Relaxed structures from a DFT study of interstitial Cr at the coherent twin boundary on (111) in Si (Fd-3m)

They can include metastable forms and reference structures, such as a clean host or a free molecule. Learned potentials proposed many of the starting structures, and made any amorphous part.

A guest at one site (CrSi288, charge +1, net moment 5 μB), relaxed in r2SCAN:
289
Lattice="11.5496 -6.6682 0 0 13.3363 0 0 0 37.7546" pbc="T T T"
Si 9.555 -3.294 2.306
Si 3.864 -0.008 2.324
Si 7.694 0.006 2.331
Si 11.547 -0.008 2.331
Si 9.633 3.336 2.331
Si 1.925 3.351 2.324
Si 5.845 3.375 2.306
Si 3.852 6.66 2.331
Si 7.706 6.675 2.331
Si 11.536 6.66 2.325
Si 1.925 9.922 2.306
Si 5.766 10.005 2.331
Si 11.458 -4.392 3.09
Si 5.78 -1.114 3.135
Si 9.618 -1.093 3.133
Si 7.719 2.221 3.133
Si 11.538 2.208 3.133
Si 3.943 2.276 3.09
Si 1.925 5.562 3.135
Si 5.783 5.575 3.133
Si 9.621 5.555 3.135
Si 3.862 8.876 3.133
Si 7.681 8.889 3.133
Si 1.925 12.119 3.09
Cr 1.926 1.112 3.914
Si 7.698 -4.443 5.489
Si 11.534 -4.436 5.499
Si 5.779 -1.114 5.489
Si 9.622 -1.111 5.489
Si 3.866 2.232 5.499
Si 7.702 2.225 5.489
Si 1.925 5.562 5.489
Si 5.777 5.558 5.489
Si 9.62 5.554 5.488
Si 0.001 8.888 5.489
Si 3.849 8.889 5.489
Si 1.925 12.207 5.499
Si 3.86 -2.225 6.277
Si 7.702 -2.224 6.279
Si 5.782 1.104 6.277
Si 9.625 1.112 6.278
Si 7.698 4.445 6.279
Si 11.54 4.443 6.277
Si 0.003 4.455 6.277
Si 3.847 4.455 6.277
Si 1.925 7.782 6.279
Si 5.775 7.78 6.278
Si 9.618 7.772 6.277
Si 1.925 1.112 6.387
Si 9.621 -5.554 8.634
Si 7.698 -2.222 8.633
Si 11.545 -2.222 8.634
Si 5.777 1.114 8.634
Si 9.624 1.111 8.632
Si 3.853 4.446 8.634
Si 7.701 4.446 8.633
Si 1.925 7.778 8.633
Si 5.774 7.78 8.632
Si 0.001 11.11 8.634
Si 3.848 11.11 8.634
Si 1.925 1.111 8.718
Si 5.775 -3.335 9.422
Si 9.622 -3.333 9.423
Si 3.867 -0.01 9.435
Si 7.701 0 9.422
Si 5.777 3.335 9.423
Si 9.624 3.333 9.422
Si 1.925 3.354 9.435
Si -0.001 6.669 9.422
Si 3.85 6.669 9.422
Si 7.698 6.668 9.422
Si 11.532 6.658 9.435
Si 1.925 10 9.423
Si 5.775 -3.334 11.798
Si 9.624 -3.334 11.799
Si 3.853 -0.002 11.81
Si 7.7 0 11.798
Si 1.925 3.338 11.81
Si 5.775 3.334 11.799
Si 9.624 3.334 11.798
Si 0 6.669 11.798
Si 3.85 6.669 11.798
Si 7.699 6.668 11.798
Si 11.546 6.666 11.81
Si 1.925 10.002 11.799
Si 9.621 -5.556 12.589
Si 7.699 -2.223 12.586
Si 11.546 -2.221 12.589
Si 1.924 1.111 12.588
Si 5.778 1.112 12.589
Si 9.624 1.111 12.586
Si 3.852 4.447 12.589
Si 7.7 4.446 12.586
Si 1.924 7.779 12.586
Si 5.774 7.779 12.586
Si -0.001 11.11 12.589
Si 3.85 11.11 12.589
Si 9.624 -5.556 14.944
Si 3.85 -2.224 14.944
Si 7.7 -2.223 14.941
Si 1.925 1.111 14.943
Si 5.776 1.112 14.944
Si 9.625 1.111 14.941
Si -0.001 4.446 14.944
Si 3.851 4.446 14.944
Si 7.7 4.446 14.941
Si 1.925 7.779 14.941
Si 5.775 7.78 14.941
Si 0 11.113 14.944
Si 7.699 -4.445 15.725
Si 1.925 -1.112 15.725
Si 5.775 -1.112 15.725
Si 9.624 -1.111 15.725
Si -0.001 2.223 15.725
Si 3.85 2.223 15.725
Si 7.7 2.223 15.725
Si 1.925 5.557 15.725
Si 5.776 5.557 15.725
Si 9.624 5.557 15.725
Si 0 8.89 15.725
Si 3.85 8.89 15.725
Si 7.699 -4.445 18.082
Si 1.925 -1.111 18.082
Si 5.775 -1.111 18.082
Si 9.624 -1.111 18.082
Si 0 2.223 18.082
Si 3.85 2.223 18.082
Si 7.7 2.223 18.082
Si 1.925 5.557 18.082
Si 5.775 5.557 18.082
Si 9.625 5.557 18.082
Si 0 8.891 18.082
Si 3.85 8.891 18.082
Si 5.775 -3.334 18.865
Si 9.624 -3.334 18.865
Si 0 0 18.865
Si 3.85 0 18.865
Si 7.7 0 18.865
Si 1.925 3.334 18.865
Si 5.775 3.334 18.865
Si 9.625 3.334 18.865
Si 0 6.668 18.865
Si 3.85 6.668 18.865
Si 7.7 6.668 18.865
Si 1.925 10.002 18.865
Si 5.775 -3.334 21.222
Si 9.625 -3.334 21.222
Si 0 0 21.221
Si 3.85 0 21.221
Si 7.7 0 21.222
Si 1.925 3.334 21.222
Si 5.775 3.334 21.222
Si 9.625 3.334 21.222
Si 0 6.668 21.222
Si 3.85 6.668 21.222
Si 7.7 6.668 21.222
Si 1.925 10.002 21.222
Si 9.625 -5.557 22.005
Si 3.85 -2.223 22.005
Si 7.7 -2.223 22.005
Si 1.925 1.112 22.005
Si 5.775 1.112 22.005
Si 9.625 1.112 22.005
Si 0 4.446 22.005
Si 3.85 4.446 22.005
Si 7.7 4.446 22.005
Si 1.925 7.78 22.005
Si 5.775 7.78 22.005
Si 0 11.114 22.005
Si 9.625 -5.556 24.361
Si 3.85 -2.222 24.361
Si 7.7 -2.222 24.361
Si 1.925 1.112 24.361
Si 5.775 1.112 24.361
Si 9.625 1.112 24.361
Si 0 4.446 24.361
Si 3.85 4.446 24.361
Si 7.7 4.446 24.361
Si 1.925 7.78 24.361
Si 5.775 7.78 24.361
Si 0 11.114 24.361
Si 7.7 -4.445 25.144
Si 1.925 -1.111 25.144
Si 5.775 -1.111 25.144
Si 9.625 -1.111 25.144
Si 0 2.223 25.144
Si 3.85 2.223 25.144
Si 7.7 2.223 25.144
Si 1.925 5.557 25.144
Si 5.775 5.557 25.144
Si 9.625 5.557 25.144
Si 0 8.891 25.144
Si 3.85 8.891 25.144
Si 7.7 -4.445 27.499
Si 1.926 -1.111 27.498
Si 5.776 -1.111 27.499
Si 9.625 -1.111 27.499
Si 0.001 2.223 27.498
Si 3.851 2.223 27.498
Si 7.7 2.223 27.499
Si 1.926 5.557 27.499
Si 5.775 5.557 27.499
Si 9.625 5.557 27.499
Si 0.001 8.891 27.499
Si 3.851 8.891 27.499
Si 5.775 -3.334 28.285
Si 9.625 -3.334 28.285
Si 0.001 0.001 28.285
Si 3.85 0.001 28.285
Si 7.7 0 28.285
Si 1.925 3.334 28.285
Si 5.775 3.334 28.285
Si 9.625 3.334 28.285
Si 0 6.669 28.285
Si 3.85 6.669 28.285
Si 7.7 6.669 28.285
Si 1.925 10.003 28.285
Si 5.775 -3.334 30.661
Si 9.625 -3.334 30.661
Si 0.001 0.001 30.66
Si 3.85 0.001 30.66
Si 7.7 0 30.661
Si 1.925 3.334 30.66
Si 5.775 3.335 30.661
Si 9.625 3.334 30.661
Si 0 6.669 30.661
Si 3.85 6.669 30.661
Si 7.7 6.669 30.661
Si 1.925 10.003 30.661
Si 7.701 -4.445 31.447
Si 1.926 -1.111 31.447
Si 5.775 -1.11 31.445
Si 9.626 -1.111 31.447
Si 0.001 2.223 31.447
Si 3.851 2.223 31.447
Si 7.7 2.223 31.447
Si 1.926 5.557 31.445
Si 5.775 5.557 31.447
Si 9.626 5.558 31.445
Si 0.001 8.892 31.447
Si 3.851 8.892 31.447
Si 7.7 -4.445 33.802
Si 1.925 -1.112 33.801
Si 5.774 -1.11 33.799
Si 9.625 -1.111 33.802
Si 0 2.223 33.801
Si 3.851 2.223 33.801
Si 7.7 2.223 33.802
Si 1.925 5.556 33.799
Si 5.775 5.558 33.802
Si 9.626 5.558 33.799
Si 0 8.891 33.802
Si 3.851 8.891 33.802
Si 9.626 -5.557 34.585
Si 3.85 -2.222 34.585
Si 7.698 -2.221 34.581
Si 1.925 1.112 34.582
Si 5.775 1.112 34.585
Si 9.625 1.112 34.586
Si 0.001 4.446 34.585
Si 3.85 4.446 34.585
Si 7.702 4.447 34.581
Si 1.925 7.778 34.581
Si 5.775 7.78 34.586
Si 0 11.115 34.585
Si 3.853 -2.224 36.942
Si 7.692 -2.218 36.936
Si 1.925 1.112 36.939
Si 5.777 1.11 36.942
Si 9.625 1.112 36.943
Si 0 4.449 36.942
Si 3.85 4.449 36.942
Si 11.547 4.445 36.942
Si 7.707 4.45 36.936
Si 1.925 7.771 36.936
Si 5.775 7.78 36.943
Si 9.622 7.778 36.942
Si 5.775 -3.335 37.73
Si 9.619 -3.331 37.709
Si 0.003 0.002 37.724
Si 3.847 0.002 37.723
Si 7.701 0.001 37.73
Si 1.925 3.331 37.723
Si 5.781 3.338 37.709
Si 9.625 3.333 37.73
Si -0.001 6.669 37.73
Si 3.851 6.669 37.73
Si 7.699 6.669 37.73
Si 1.925 9.996 37.709

A guest at one site (CrSi288, charge +1, net moment 5 μB), relaxed in r2SCAN:
289
Lattice="11.5496 -6.6682 0 0 13.3363 0 0 0 37.7546" pbc="T T T"
Cr 1.921 1.114 1.55
Si 9.617 -3.33 2.333
Si 7.716 0.005 2.335
Si 11.535 0.017 2.335
Si 5.776 3.339 2.333
Si 9.614 3.318 2.335
Si 3.858 6.686 2.335
Si 7.677 6.673 2.335
Si 1.922 9.999 2.333
Si 5.779 9.987 2.335
Si 3.938 -0.051 2.378
Si 1.922 3.442 2.378
Si 11.455 6.617 2.378
Si 11.533 -4.435 3.143
Si 9.63 -1.111 3.136
Si 3.86 2.233 3.143
Si 7.691 2.219 3.136
Si 11.544 2.233 3.136
Si 5.763 5.557 3.136
Si 3.849 8.901 3.136
Si 7.702 8.887 3.136
Si 1.922 12.211 3.143
Si 5.841 -1.149 3.161
Si 9.552 5.519 3.161
Si 1.922 5.639 3.161
Si 7.696 -4.444 5.492
Si 1.922 -1.106 5.499
Si 5.777 -1.112 5.513
Si 9.622 -1.108 5.492
Si 0 2.223 5.499
Si 3.844 2.223 5.499
Si 7.697 2.224 5.492
Si 11.545 2.224 5.492
Si 1.922 5.565 5.513
Si 5.771 5.56 5.492
Si 9.616 5.556 5.513
Si 3.848 8.893 5.492
Si 9.619 -5.553 6.279
Si 7.704 -2.225 6.286
Si 11.544 -2.219 6.279
Si 1.922 1.114 6.283
Si 5.774 1.115 6.279
Si 9.622 1.114 6.279
Si 3.849 4.449 6.279
Si 7.689 4.443 6.286
Si 11.547 4.445 6.279
Si 1.922 7.79 6.286
Si 5.772 7.782 6.279
Si 3.847 11.113 6.279
Si 9.621 -5.554 8.635
Si 3.846 -2.221 8.635
Si 7.698 -2.222 8.638
Si 11.546 -2.221 8.635
Si 1.921 1.113 8.637
Si 5.771 1.114 8.635
Si 9.621 1.113 8.633
Si 3.846 4.447 8.635
Si 7.694 4.446 8.638
Si 11.546 4.448 8.635
Si 1.921 7.784 8.638
Si 5.771 7.782 8.633
Si 11.546 -6.666 9.422
Si 5.771 -3.332 9.421
Si 9.623 -3.333 9.424
Si 3.847 0.002 9.422
Si 7.697 0.002 9.421
Si 11.546 0.002 9.421
Si 1.922 3.337 9.422
Si 5.77 3.335 9.424
Si 9.621 3.336 9.421
Si 3.847 6.671 9.421
Si 7.696 6.67 9.421
Si 1.922 10.006 9.424
Si 11.546 -6.666 11.797
Si 5.771 -3.332 11.797
Si 9.622 -3.332 11.799
Si 3.847 0.002 11.797
Si 7.696 0.002 11.797
Si 11.546 0.002 11.797
Si 1.922 3.336 11.797
Si 5.771 3.336 11.799
Si 9.621 3.336 11.797
Si 3.847 6.67 11.797
Si 7.696 6.67 11.797
Si 1.922 10.005 11.799
Si 9.621 -5.555 12.584
Si 3.847 -2.221 12.584
Si 7.696 -2.221 12.583
Si 11.546 -2.221 12.584
Si 1.921 1.113 12.583
Si 5.771 1.113 12.584
Si 9.621 1.113 12.583
Si 3.846 4.448 12.584
Si 7.696 4.447 12.583
Si 11.546 4.448 12.584
Si 1.921 7.781 12.583
Si 5.771 7.781 12.583
Si 9.621 -5.555 14.939
Si 3.847 -2.22 14.939
Si 7.696 -2.221 14.938
Si 11.547 -2.22 14.939
Si 1.922 1.114 14.938
Si 5.772 1.113 14.939
Si 9.621 1.114 14.938
Si 3.846 4.448 14.939
Si 7.697 4.448 14.938
Si 11.546 4.448 14.939
Si 1.922 7.782 14.938
Si 5.772 7.782 14.938
Si 7.696 -4.443 15.721
Si 11.546 -4.443 15.721
Si 1.922 -1.109 15.721
Si 5.772 -1.109 15.721
Si 9.621 -1.109 15.721
Si 3.846 2.225 15.721
Si 7.696 2.225 15.721
Si 11.546 2.225 15.721
Si 1.922 5.559 15.721
Si 5.772 5.559 15.721
Si 9.621 5.559 15.721
Si 3.846 8.893 15.721
Si 7.697 -4.443 18.077
Si 11.547 -4.443 18.078
Si 1.922 -1.109 18.078
Si 5.772 -1.109 18.078
Si 9.622 -1.109 18.077
Si 3.847 2.225 18.078
Si 7.697 2.225 18.077
Si 11.547 2.225 18.077
Si 1.922 5.559 18.078
Si 5.772 5.559 18.077
Si 9.622 5.559 18.078
Si 3.847 8.893 18.077
Si 11.546 -6.666 18.861
Si 5.772 -3.332 18.861
Si 9.621 -3.332 18.861
Si 3.847 0.002 18.861
Si 7.696 0.002 18.861
Si 11.546 0.002 18.861
Si 1.922 3.336 18.861
Si 5.772 3.336 18.861
Si 9.621 3.336 18.861
Si 3.847 6.67 18.861
Si 7.696 6.67 18.861
Si 1.922 10.004 18.861
Si 11.547 -6.666 21.218
Si 5.772 -3.332 21.217
Si 9.622 -3.332 21.217
Si 3.847 0.002 21.218
Si 7.697 0.002 21.217
Si 11.547 0.002 21.217
Si 1.922 3.336 21.218
Si 5.772 3.336 21.217
Si 9.622 3.336 21.217
Si 3.847 6.67 21.217
Si 7.697 6.67 21.217
Si 1.922 10.005 21.217
Si 9.621 -5.555 22.001
Si 3.847 -2.221 22.001
Si 7.697 -2.221 22.001
Si 11.546 -2.22 22.001
Si 1.922 1.114 22.001
Si 5.772 1.114 22.001
Si 9.621 1.114 22
Si 3.847 4.448 22.001
Si 7.697 4.448 22.001
Si 11.546 4.448 22.001
Si 1.922 7.782 22.001
Si 5.772 7.782 22
Si 9.622 -5.555 24.357
Si 3.847 -2.22 24.357
Si 7.697 -2.22 24.357
Si 11.547 -2.22 24.357
Si 1.922 1.114 24.357
Si 5.772 1.114 24.357
Si 9.622 1.114 24.356
Si 3.847 4.448 24.357
Si 7.697 4.448 24.357
Si 11.547 4.448 24.357
Si 1.922 7.782 24.357
Si 5.772 7.782 24.356
Si 7.696 -4.443 25.14
Si 11.546 -4.443 25.14
Si 1.922 -1.109 25.14
Si 5.772 -1.109 25.14
Si 9.622 -1.109 25.14
Si 3.847 2.225 25.14
Si 7.697 2.225 25.14
Si 11.546 2.225 25.14
Si 1.922 5.559 25.14
Si 5.772 5.559 25.14
Si 9.621 5.559 25.14
Si 3.847 8.893 25.14
Si 7.696 -4.443 27.494
Si 11.547 -4.443 27.495
Si 1.922 -1.109 27.495
Si 5.773 -1.109 27.495
Si 9.622 -1.108 27.494
Si 3.848 2.225 27.495
Si 7.698 2.225 27.494
Si 11.546 2.225 27.494
Si 1.922 5.56 27.495
Si 5.772 5.56 27.494
Si 9.621 5.559 27.495
Si 3.848 8.893 27.494
Si 11.546 -6.666 28.28
Si 5.772 -3.332 28.282
Si 9.62 -3.331 28.279
Si 3.847 0.002 28.28
Si 7.697 0.003 28.282
Si 11.547 0.002 28.282
Si 1.922 3.337 28.28
Si 5.773 3.337 28.279
Si 9.622 3.336 28.282
Si 3.847 6.67 28.282
Si 7.697 6.671 28.282
Si 1.922 10.003 28.279
Si 5.772 -3.332 30.658
Si 9.618 -3.329 30.653
Si 3.849 0.001 30.656
Si 7.697 0.003 30.658
Si 11.546 0.003 30.658
Si 1.922 3.339 30.656
Si 5.776 3.339 30.653
Si 9.622 3.336 30.658
Si 3.847 6.671 30.658
Si 7.696 6.671 30.658
Si 11.545 6.67 30.656
Si 1.922 10 30.653
Si 7.697 -4.443 31.446
Si 11.543 -4.441 31.434
Si 5.773 -1.109 31.445
Si 9.622 -1.109 31.446
Si 3.851 2.227 31.434
Si 7.697 2.225 31.446
Si 11.547 2.225 31.446
Si 1.922 5.56 31.445
Si 5.772 5.56 31.446
Si 9.621 5.559 31.445
Si 3.848 8.893 31.446
Si 1.922 12.223 31.434
Si 7.695 -4.443 33.801
Si 11.529 -4.433 33.787
Si 5.774 -1.11 33.8
Si 9.621 -1.108 33.801
Si 3.864 2.235 33.787
Si 7.698 2.225 33.801
Si 11.546 2.224 33.801
Si 1.922 5.561 33.8
Si 5.773 5.56 33.801
Si 9.62 5.558 33.8
Si 3.847 8.892 33.801
Si 1.922 12.207 33.787
Si 1.922 1.114 34.5
Si 3.851 -2.222 34.586
Si 7.698 -2.221 34.586
Si 11.548 -2.216 34.586
Si 5.775 1.111 34.586
Si 9.622 1.114 34.587
Si 7.696 4.447 34.586
Si 11.543 4.447 34.586
Si 3.846 4.452 34.586
Si 1.922 7.783 34.586
Si 5.772 7.782 34.587
Si 9.619 7.779 34.586
Si 1.922 1.114 36.834
Si 9.615 -5.547 36.944
Si 7.695 -2.219 36.942
Si 11.537 -2.218 36.944
Si 5.778 1.121 36.944
Si 9.622 1.114 36.943
Si 3.856 4.45 36.944
Si 7.698 4.449 36.942
Si 1.922 7.779 36.942
Si 5.772 7.782 36.943
Si 0 11.106 36.944
Si 3.844 11.106 36.944
Si 5.774 -3.332 37.733
Si 9.617 -3.329 37.734
Si 3.863 -0.007 37.723
Si 7.699 0 37.733
Si 11.547 0.005 37.733
Si 5.776 3.339 37.734
Si 9.619 3.336 37.733
Si 1.922 3.355 37.723
Si 3.846 6.673 37.733
Si 7.695 6.669 37.733
Si 11.531 6.661 37.723
Si 1.922 10 37.734

A guest at one site (CrSi288, charge +1, net moment 5 μB), relaxed in r2SCAN:
289
Lattice="11.5496 -6.6682 0 0 13.3363 0 0 0 37.7546" pbc="T T T"
Si 5.776 -3.335 2.348
Si 9.625 -3.335 2.348
Si 0 -0.001 2.347
Si 3.85 -0.001 2.348
Si 7.7 -0.001 2.347
Si 1.925 3.333 2.347
Si 5.775 3.333 2.348
Si 9.625 3.333 2.347
Si 0 6.668 2.348
Si 3.85 6.667 2.347
Si 7.7 6.667 2.348
Si 1.925 10.001 2.348
Si 7.701 -4.446 3.131
Si 1.926 -1.112 3.131
Si 5.776 -1.112 3.131
Si 9.625 -1.112 3.131
Si 0.001 2.222 3.13
Si 3.85 2.222 3.131
Si 7.7 2.222 3.131
Si 1.926 5.556 3.131
Si 5.775 5.556 3.131
Si 9.625 5.556 3.13
Si 0.001 8.89 3.131
Si 3.851 8.89 3.131
Si 7.7 -4.447 5.487
Si 1.925 -1.113 5.487
Si 5.775 -1.113 5.487
Si 9.625 -1.112 5.487
Si 0 2.222 5.487
Si 3.85 2.222 5.487
Si 7.7 2.221 5.487
Si 1.925 5.556 5.487
Si 5.775 5.556 5.487
Si 9.625 5.556 5.487
Si 0 8.89 5.487
Si 3.85 8.89 5.487
Si 9.625 -5.558 6.27
Si 3.85 -2.224 6.27
Si 7.7 -2.224 6.27
Si 1.925 1.11 6.27
Si 5.775 1.11 6.27
Si 9.625 1.11 6.27
Si 0 4.444 6.27
Si 3.85 4.444 6.27
Si 7.7 4.444 6.27
Si 1.925 7.778 6.27
Si 5.775 7.778 6.27
Si 0 11.113 6.27
Si 7.7 -2.224 8.624
Si 1.925 1.11 8.624
Si 5.775 1.11 8.624
Si 9.625 1.11 8.624
Si 0 4.444 8.624
Si 3.85 4.444 8.624
Si 7.7 4.444 8.624
Si 1.925 7.778 8.624
Si 5.775 7.778 8.624
Si 9.625 7.778 8.624
Si 0 11.112 8.624
Si 3.85 11.112 8.624
Si 5.775 -3.335 9.411
Si 9.625 -3.335 9.411
Si 0 -0.001 9.41
Si 3.85 -0.001 9.411
Si 7.7 -0.001 9.411
Si 1.925 3.333 9.411
Si 5.775 3.333 9.411
Si 9.625 3.333 9.411
Si 0 6.667 9.411
Si 3.85 6.667 9.411
Si 7.7 6.667 9.411
Si 1.925 10.001 9.411
Si 5.775 -3.335 11.786
Si 9.625 -3.335 11.786
Si 0 -0.001 11.785
Si 3.85 -0.001 11.786
Si 7.7 -0.001 11.786
Si 1.925 3.333 11.786
Si 5.775 3.333 11.786
Si 9.625 3.333 11.786
Si 0 6.667 11.786
Si 3.85 6.667 11.786
Si 7.7 6.667 11.786
Si 1.925 10.001 11.786
Si 9.625 -5.558 12.572
Si 3.85 -2.224 12.573
Si 7.7 -2.224 12.573
Si 1.925 1.11 12.572
Si 5.775 1.11 12.573
Si 9.625 1.11 12.573
Si 0 4.444 12.573
Si 3.85 4.444 12.573
Si 7.7 4.444 12.573
Si 1.925 7.778 12.573
Si 5.775 7.778 12.573
Si 0 11.113 12.572
Si 9.626 -5.558 14.926
Si 3.85 -2.224 14.927
Si 7.7 -2.223 14.927
Si 1.925 1.11 14.926
Si 5.775 1.11 14.927
Si 9.625 1.11 14.927
Si 0 4.445 14.927
Si 3.85 4.445 14.927
Si 7.7 4.445 14.927
Si 1.925 7.779 14.927
Si 5.775 7.779 14.927
Si 0 11.113 14.926
Si 7.701 -4.447 15.708
Si 1.925 -1.112 15.71
Si 5.775 -1.112 15.71
Si 9.625 -1.113 15.71
Si 0 2.222 15.709
Si 3.849 2.221 15.708
Si 7.7 2.222 15.71
Si 1.925 5.556 15.71
Si 5.775 5.556 15.71
Si 9.625 5.556 15.71
Si 0 8.891 15.708
Si 3.85 8.89 15.71
Si 7.702 -4.447 18.064
Si 1.926 -1.112 18.066
Si 5.776 -1.112 18.067
Si 9.625 -1.111 18.067
Si 0.001 2.223 18.066
Si 3.849 2.221 18.064
Si 7.7 2.222 18.067
Si 1.926 5.557 18.067
Si 5.775 5.557 18.067
Si 9.625 5.556 18.066
Si 0.001 8.892 18.064
Si 3.85 8.89 18.067
Si 5.777 -3.336 18.846
Si 0 0 18.848
Si 5.773 3.332 18.846
Si 0 6.67 18.846
Si 9.625 -3.335 18.85
Si 3.85 0 18.85
Si 7.7 0 18.852
Si 1.925 3.333 18.85
Si 9.625 3.334 18.85
Si 3.85 6.668 18.852
Si 7.701 6.668 18.85
Si 1.925 10.002 18.85
Si 5.783 -3.338 21.201
Si 9.623 -3.333 21.208
Si 0 0 21.204
Si 3.853 0.002 21.208
Si 7.7 0 21.208
Si 1.928 3.335 21.208
Si 5.768 3.33 21.202
Si 9.626 3.331 21.208
Si 0.001 6.677 21.201
Si 3.851 6.668 21.208
Si 7.698 6.67 21.208
Si 1.925 10 21.208
Si 9.628 -5.558 21.99
Si 3.856 -2.226 21.975
Si 7.7 -2.222 21.995
Si 1.922 1.11 21.989
Si 5.776 1.111 21.996
Si 9.624 1.111 21.995
Si 3.85 4.447 21.995
Si 7.695 4.442 21.975
Si 0 4.452 21.974
Si 1.926 7.779 21.995
Si 5.774 7.779 21.995
Si 0 11.117 21.989
Si 9.611 -5.548 24.345
Si 3.921 -2.263 24.326
Si 1.94 1.12 24.345
Si 7.631 4.405 24.326
Si 0.001 4.527 24.326
Si 0.001 11.098 24.345
Si 7.709 -2.224 24.351
Si 5.769 1.105 24.352
Si 9.623 1.12 24.352
Si 3.842 4.444 24.352
Si 1.928 7.788 24.351
Si 5.781 7.773 24.352
Si 2.019 -1.165 25.11
Si 0 2.331 25.11
Si 9.532 5.503 25.11
Si 7.695 -4.442 25.155
Si 5.795 -1.109 25.153
Si 9.614 -1.096 25.152
Si 3.855 2.226 25.155
Si 7.693 2.205 25.153
Si 1.938 5.573 25.152
Si 5.756 5.559 25.153
Si 0 8.886 25.155
Si 3.858 8.873 25.153
Cr 0.001 0.001 25.927
Si 7.697 -4.443 27.506
Si 1.942 -1.12 27.515
Si 5.778 -1.113 27.506
Si 9.627 -1.108 27.506
Si 0.001 2.242 27.515
Si 3.854 2.225 27.506
Si 7.698 2.222 27.506
Si 9.61 5.548 27.515
Si 1.925 5.561 27.506
Si 5.774 5.555 27.506
Si 0.001 8.887 27.506
Si 3.854 8.891 27.506
Si 5.774 -3.333 28.301
Si 9.616 -3.331 28.299
Si 3.857 0.007 28.299
Si 7.701 0 28.299
Si 1.935 3.338 28.299
Si 5.777 3.335 28.3
Si 9.628 3.325 28.299
Si 0.001 6.667 28.3
Si 3.851 6.668 28.299
Si 7.694 6.675 28.299
Si 1.923 9.993 28.299
Si 0.001 0 28.406
Si 5.775 -3.333 30.676
Si 9.621 -3.332 30.676
Si 3.854 0.003 30.676
Si 7.7 0 30.675
Si 1.93 3.336 30.676
Si 5.776 3.335 30.676
Si 9.626 3.33 30.676
Si 0.001 6.668 30.676
Si 3.851 6.668 30.675
Si 7.697 6.671 30.676
Si 1.925 9.998 30.676
Si 0.001 0 30.76
Si 7.699 -4.444 31.466
Si 1.943 -1.121 31.477
Si 5.777 -1.111 31.465
Si 9.625 -1.109 31.465
Si 0.001 2.243 31.477
Si 3.853 2.224 31.466
Si 7.699 2.222 31.465
Si 9.609 5.547 31.477
Si 1.926 5.559 31.465
Si 5.774 5.557 31.465
Si 0.001 8.889 31.466
Si 3.852 8.89 31.465
Si 7.699 -4.445 33.821
Si 1.929 -1.114 33.831
Si 5.776 -1.111 33.82
Si 9.625 -1.112 33.82
Si 0.001 2.226 33.831
Si 3.851 2.223 33.821
Si 7.701 2.222 33.82
Si 1.926 5.557 33.82
Si 5.775 5.557 33.82
Si 9.622 5.555 33.831
Si 0.001 8.89 33.821
Si 3.85 8.89 33.82
Si 9.624 -5.556 34.606
Si 3.855 -2.225 34.608
Si 7.701 -2.222 34.604
Si 1.928 1.112 34.606
Si 5.776 1.111 34.604
Si 9.625 1.111 34.604
Si 0.001 4.45 34.608
Si 3.851 4.446 34.604
Si 7.697 4.443 34.608
Si 1.926 7.779 34.604
Si 5.775 7.779 34.604
Si 0.001 11.111 34.606
Si 9.625 -5.557 36.963
Si 3.852 -2.224 36.964
Si 7.7 -2.223 36.961
Si 1.926 1.111 36.963
Si 5.775 1.111 36.961
Si 9.625 1.111 36.961
Si 0.001 4.446 36.964
Si 3.85 4.445 36.961
Si 7.699 4.444 36.964
Si 1.926 7.779 36.961
Si 5.775 7.779 36.961
Si 0.001 11.113 36.963
Si 5.777 -3.335 37.746
Si 9.625 -3.334 37.745
Si 0.001 0 37.745
Si 3.851 -0.001 37.746
Si 7.7 -0.001 37.745
Si 1.926 3.334 37.745
Si 5.774 3.333 37.746
Si 9.625 3.333 37.745
Si 0.001 6.669 37.746
Si 3.851 6.668 37.745
Si 7.7 6.668 37.746
Si 1.926 10.001 37.746
